Relaxed structures: Fm-3m BaO(100) on I-4 Cu2ZnSnS4(001)

4 cells of BaO(100) on 2 of Cu2ZnSnS4(001), with [01-1] along [110]; the film is strained by −2.2% and −2.2% in the plane and +1.8% along its normal. The learned potential PET-MAD placed the film on the substrate, for up to three pairs of terminations. DFT then relaxed up to 6 Å on each side of the interface, with the rest of the substrate held and the rest of the film rigid, and the same atoms of each slab alone.

The interface (28 Ba, 20 Cu, 28 O, 40 S, 10 Sn and 10 Zn atoms), relaxed in r2SCAN+rVV10:
136
Lattice="5.3958 5.3958 0 -5.3958 5.3958 0 0 0 60.48" pbc="T T F"
Cu 2.668 2.717 7.82
Zn 0.033 10.752 7.992
S -1.291 3.991 8.38
S 1.276 6.786 8.375
S 1.306 1.464 8.775
S -1.312 9.31 8.771
Cu -0.228 2.874 9.992
Sn -2.445 5.202 9.967
Sn 2.458 5.595 9.958
Cu 0.237 7.917 9.989
S -1.304 1.371 11.363
S 1.247 4.002 11.361
S -1.238 6.794 11.367
S 1.303 9.428 11.359
Zn 2.698 2.699 12.641
Zn -2.701 2.701 12.67
Cu 0.001 5.392 12.684
Cu 5.391 5.397 12.653
S -1.393 4.125 13.96
S 4.003 4.125 13.96
S -4.003 6.666 13.96
S 1.393 6.666 13.96
Sn 0 2.698 15.352
Cu -2.698 5.396 15.352
Cu 2.698 5.396 15.352
Sn 0 8.094 15.352
S -3.968 4.091 16.745
S 1.427 4.091 16.745
S -1.427 6.701 16.745
S 3.968 6.701 16.745
Zn 0 0 18.045
Cu -2.698 2.698 18.045
Cu 2.698 2.698 18.045
Zn 0 5.396 18.045
S 1.305 1.427 19.345
S -1.305 3.968 19.345
S 1.305 6.823 19.345
S -1.305 9.364 19.345
Cu 0 2.698 20.737
Sn -2.698 5.396 20.737
Sn 2.698 5.396 20.737
Cu 0 8.094 20.737
S -1.27 1.393 22.129
S 1.27 4.003 22.129
S -1.27 6.789 22.129
S 1.27 9.399 22.129
Cu 0 0 23.429
Zn -2.698 2.698 23.429
Zn 2.698 2.698 23.429
Cu 0 5.396 23.429
S -1.393 4.125 24.729
S 4.003 4.125 24.729
S -4.003 6.666 24.729
S 1.393 6.666 24.729
Sn 0 2.698 26.121
Cu -2.698 5.396 26.121
Cu 2.698 5.396 26.121
Sn 0 8.094 26.121
S -3.968 4.091 27.514
S 1.427 4.091 27.514
S -1.427 6.701 27.514
S 3.968 6.701 27.514
Zn 0 0 28.819
Cu -2.698 2.698 28.812
Cu 2.698 2.698 28.81
Zn 0 5.396 28.812
S 1.277 1.464 30.107
S -1.295 3.954 30.11
S 1.294 6.84 30.11
S -1.279 9.329 30.107
Sn 2.652 5.332 31.448
Sn -2.653 5.463 31.448
Cu -0.008 2.733 31.569
Cu 0.007 8.061 31.569
S -1.256 1.274 32.856
S 1.36 3.96 32.935
S -1.366 6.84 32.934
S 1.253 9.523 32.855
Zn -2.7 2.701 33.822
Cu -0.001 5.402 33.955
O -2.699 2.702 35.701
Ba 0.112 2.618 35.801
Ba 2.774 5.282 35.781
Ba -2.776 5.519 35.781
Ba -0.115 8.184 35.801
O 0 5.403 35.896
O -0.001 0.007 36.168
O 2.696 2.703 36.196
O -0.028 2.719 38.524
O 0.024 8.086 38.522
Ba -2.699 2.704 38.574
O -2.684 5.375 38.568
Ba -0.001 5.402 38.581
O 2.68 5.429 38.569
Ba -0.001 0.006 38.697
Ba 2.697 2.704 38.721
O -0.001 0.007 41.457
O -2.699 2.705 41.457
Ba -0.001 2.705 41.457
O 2.697 2.705 41.457
Ba -2.699 5.403 41.457
O -0.001 5.403 41.457
Ba 2.697 5.403 41.457
Ba -0.001 8.101 41.457
Ba -0.001 0.007 44.265
Ba -2.699 2.705 44.265
O -0.001 2.705 44.265
Ba 2.697 2.705 44.265
O -2.699 5.403 44.265
Ba -0.001 5.403 44.265
O 2.697 5.403 44.265
O -0.001 8.101 44.265
O -0.001 0.007 47.072
O -2.699 2.705 47.072
Ba -0.001 2.705 47.072
O 2.697 2.705 47.072
Ba -2.699 5.403 47.072
O -0.001 5.403 47.072
Ba 2.697 5.403 47.072
Ba -0.001 8.101 47.072
Ba 0.001 0.009 49.892
Ba -2.697 2.707 49.892
Ba 2.699 2.707 49.892
Ba 0.001 5.405 49.892
O -0.007 2.705 49.956
O -2.705 5.403 49.956
O 2.691 5.403 49.956
O -0.007 8.101 49.956
O -0.002 5.392 52.514
O -2.7 8.09 52.514
O 2.695 8.09 52.514
O -0.002 10.788 52.514
Ba -0.001 2.702 52.68
Ba -2.698 5.4 52.68
Ba 2.697 5.4 52.68
Ba -0.001 8.098 52.68

The strained slab of Fm-3m BaO(100) alone (28 Ba and 28 O atoms), relaxed in r2SCAN+rVV10:
56
Lattice="5.3958 5.3958 0 -5.3958 5.3958 0 0 0 30.24" pbc="T T F"
Ba -0.001 2.705 6.714
Ba -2.699 5.403 6.714
Ba 2.697 5.403 6.714
Ba -0.001 8.101 6.714
O -0.001 0.004 6.872
O -2.699 2.702 6.872
O 2.697 2.702 6.872
O -0.001 5.4 6.872
O -0.001 2.705 9.399
O -2.699 5.403 9.399
O 2.697 5.403 9.399
O -0.001 8.101 9.399
Ba -0.001 0.007 9.495
Ba -2.698 2.705 9.495
Ba 2.697 2.705 9.495
Ba 0 5.403 9.495
O 0.001 0.009 12.312
O -2.697 2.707 12.312
Ba 0.001 2.707 12.312
O 2.699 2.707 12.312
Ba -2.697 5.405 12.312
O 0.001 5.404 12.312
Ba 2.699 5.404 12.312
Ba 0.001 8.102 12.312
Ba 0.001 0.009 15.12
Ba -2.697 2.707 15.12
O 0.001 2.707 15.12
Ba 2.699 2.707 15.12
O -2.697 5.405 15.12
Ba 0.001 5.404 15.12
O 2.699 5.404 15.12
O 0.001 8.102 15.12
O 0.001 0.009 17.927
O -2.697 2.707 17.927
Ba 0.001 2.707 17.927
O 2.699 2.707 17.927
Ba -2.697 5.405 17.927
O 0.001 5.404 17.927
Ba 2.699 5.404 17.927
Ba 0.001 8.102 17.927
Ba 0.002 0.011 20.747
Ba -2.696 2.709 20.747
Ba 2.7 2.708 20.747
Ba 0.002 5.406 20.747
O -0.005 2.707 20.812
O -2.703 5.405 20.812
O 2.693 5.405 20.812
O -0.005 8.103 20.812
O -0.001 5.394 23.369
O -2.699 8.092 23.369
O 2.697 8.092 23.369
O -0.001 10.79 23.369
Ba 0.001 2.704 23.535
Ba -2.697 5.402 23.535
Ba 2.699 5.402 23.535
Ba 0.001 8.1 23.535

The interface (28 Ba, 20 Cu, 28 O, 40 S, 10 Sn and 10 Zn atoms), relaxed in r2SCAN+rVV10:
136
Lattice="5.3958 5.3958 0 -5.3958 5.3958 0 0 0 60.48" pbc="T T F"
Sn -2.011 4.812 7.577
Cu -0.123 2.827 8.496
S 1.45 4.235 8.695
S 3.944 6.588 8.696
S -4.053 4.078 8.797
S -1.204 6.821 8.778
Zn 2.673 2.724 9.867
Cu 0.039 0.102 9.968
Cu -0.026 5.345 10.029
Zn 2.616 7.963 9.952
S 4.023 4.155 11.313
S -1.45 4.073 11.383
S 1.371 6.588 11.402
S -3.949 6.685 11.367
Sn 0.007 2.693 12.709
Cu 2.738 5.356 12.745
Sn -0.009 8.102 12.693
Cu -2.689 5.389 12.751
S -3.968 4.091 14.143
S 1.427 4.091 14.143
S -1.427 6.701 14.143
S 3.968 6.701 14.143
Zn 0 0 15.443
Cu -2.698 2.698 15.443
Cu 2.698 2.698 15.443
Zn 0 5.396 15.443
S 1.305 1.427 16.743
S -1.305 3.968 16.743
S 1.305 6.823 16.743
S -1.305 9.364 16.743
Cu 0 2.698 18.135
Sn -2.698 5.396 18.135
Sn 2.698 5.396 18.135
Cu 0 8.094 18.135
S -1.27 1.393 19.528
S 1.27 4.003 19.528
S -1.27 6.789 19.528
S 1.27 9.399 19.528
Cu 0 0 20.827
Zn -2.698 2.698 20.827
Zn 2.698 2.698 20.827
Cu 0 5.396 20.827
S -1.393 4.125 22.127
S 4.003 4.125 22.127
S -4.003 6.666 22.127
S 1.393 6.666 22.127
Sn 0 2.698 23.52
Cu -2.698 5.396 23.52
Cu 2.698 5.396 23.52
Sn 0 8.094 23.52
S -3.968 4.091 24.912
S 1.427 4.091 24.912
S -1.427 6.701 24.912
S 3.968 6.701 24.912
Zn 0 0 26.212
Cu -2.698 2.698 26.212
Cu 2.698 2.698 26.212
Zn 0 5.396 26.212
S 1.305 1.427 27.512
S -1.305 3.968 27.512
S 1.305 6.823 27.512
S -1.305 9.364 27.512
Cu -0.046 2.657 28.881
Sn -2.769 5.321 28.921
Sn 2.73 5.434 28.907
Cu 0.102 8.201 28.896
S -1.144 6.695 30.11
S 1.348 3.902 30.188
S -1.313 1.458 30.349
S 1.201 9.439 30.466
Zn -2.433 7.977 31.418
Cu 0.064 5.308 31.455
Cu 5.272 5.476 31.783
Zn 2.62 8.001 31.788
S 1.425 1.503 32.866
S 3.801 4.084 32.942
S -1.402 4.201 32.937
S 1.111 6.717 33.009
Sn 1.224 4.061 33.44
Cu -2.134 6.097 34.015
O 1.024 3.877 35.452
Ba 0.763 0.914 35.915
Ba -1.886 3.596 35.966
O -1.869 6.347 35.983
Ba -1.69 9.091 36.02
Ba 0.912 6.517 36.068
O 3.562 6.359 36.382
O 0.947 9.172 36.369
O 0.896 1.073 38.83
O -1.742 3.704 38.827
O 3.566 3.65 38.846
Ba -1.84 6.373 38.776
Ba 0.897 3.706 38.918
O 0.848 6.381 38.862
Ba 3.592 6.389 38.905
Ba 0.898 9.112 38.927
Ba 0.887 0.999 41.682
Ba -1.811 3.697 41.682
O 0.887 3.697 41.682
Ba 3.585 3.697 41.682
O -1.811 6.395 41.682
Ba 0.887 6.395 41.682
O 3.585 6.395 41.682
O 0.887 9.093 41.682
O 0.887 0.999 44.49
O -1.811 3.697 44.49
Ba 0.887 3.697 44.49
O 3.585 3.697 44.49
Ba -1.811 6.395 44.49
O 0.887 6.395 44.49
Ba 3.585 6.395 44.49
Ba 0.887 9.093 44.49
Ba 0.887 0.999 47.297
Ba -1.811 3.697 47.297
O 0.887 3.697 47.297
Ba 3.585 3.697 47.297
O -1.811 6.395 47.297
Ba 0.887 6.395 47.297
O 3.585 6.395 47.297
O 0.887 9.093 47.297
Ba 0.889 3.699 50.117
Ba -1.809 6.397 50.117
Ba 3.587 6.397 50.117
Ba 0.889 9.095 50.117
O 0.881 1 50.181
O -1.817 3.698 50.181
O 3.579 3.698 50.181
O 0.881 6.396 50.181
O 0.885 3.686 52.739
O -1.812 6.384 52.739
O 3.583 6.384 52.739
O 0.885 9.082 52.739
Ba 0.887 0.996 52.905
Ba -1.811 3.694 52.905
Ba 3.585 3.694 52.905
Ba 0.887 6.392 52.905
